Relaxed surfaces of HgZn2Te3 (Cc)

Miller indices refer to the conventional cell with roughly a = 7.7 Å, b = 13.4 Å, c = 7.7 Å, beta = 109.3°. A slab's termination, or an adsorbate's site, needn't be the most stable one. Unless it was free, the lattice is the bulk crystal's, which may come from another functional.

A (010) slab with CO added as an adsorbate (CHg4OTe12Zn8), relaxed in r2SCAN+rVV10 with the first 16 atoms held:
26
Lattice="7.6057 0 0 -2.5122 7.186 0 0 0 25.3112" pbc="T T F"
Te 6.345 0.77 5.701
Te 1.43 4.54 5.768
Hg -0.967 3.388 6.527
Zn 1.591 6.995 6.515
Zn 7.521 0.07 7.93
Te 2.399 1.009 8.024
Zn 2.466 3.675 8.007
Te 4.931 4.63 8.316
Te 6.349 1.043 10.122
Te 1.205 4.415 10.247
Hg 3.721 0.043 10.365
Zn 6.276 3.663 10.391
Hg 7.524 0.043 12.446
Zn 2.473 3.663 12.42
Te 5.007 4.415 12.564
Te 2.546 1.043 12.689
Te 1.133 4.625 14.513
Te 6.213 1.001 14.778
Zn 6.263 3.673 14.798
Zn 3.719 0.075 14.871
Hg 2.836 3.388 16.315
Zn -2.373 7.099 16.588
Te 5.247 4.53 17.05
Te 2.555 0.757 17.113
C 6.726 0.625 18.344
O 6.237 0.986 19.291
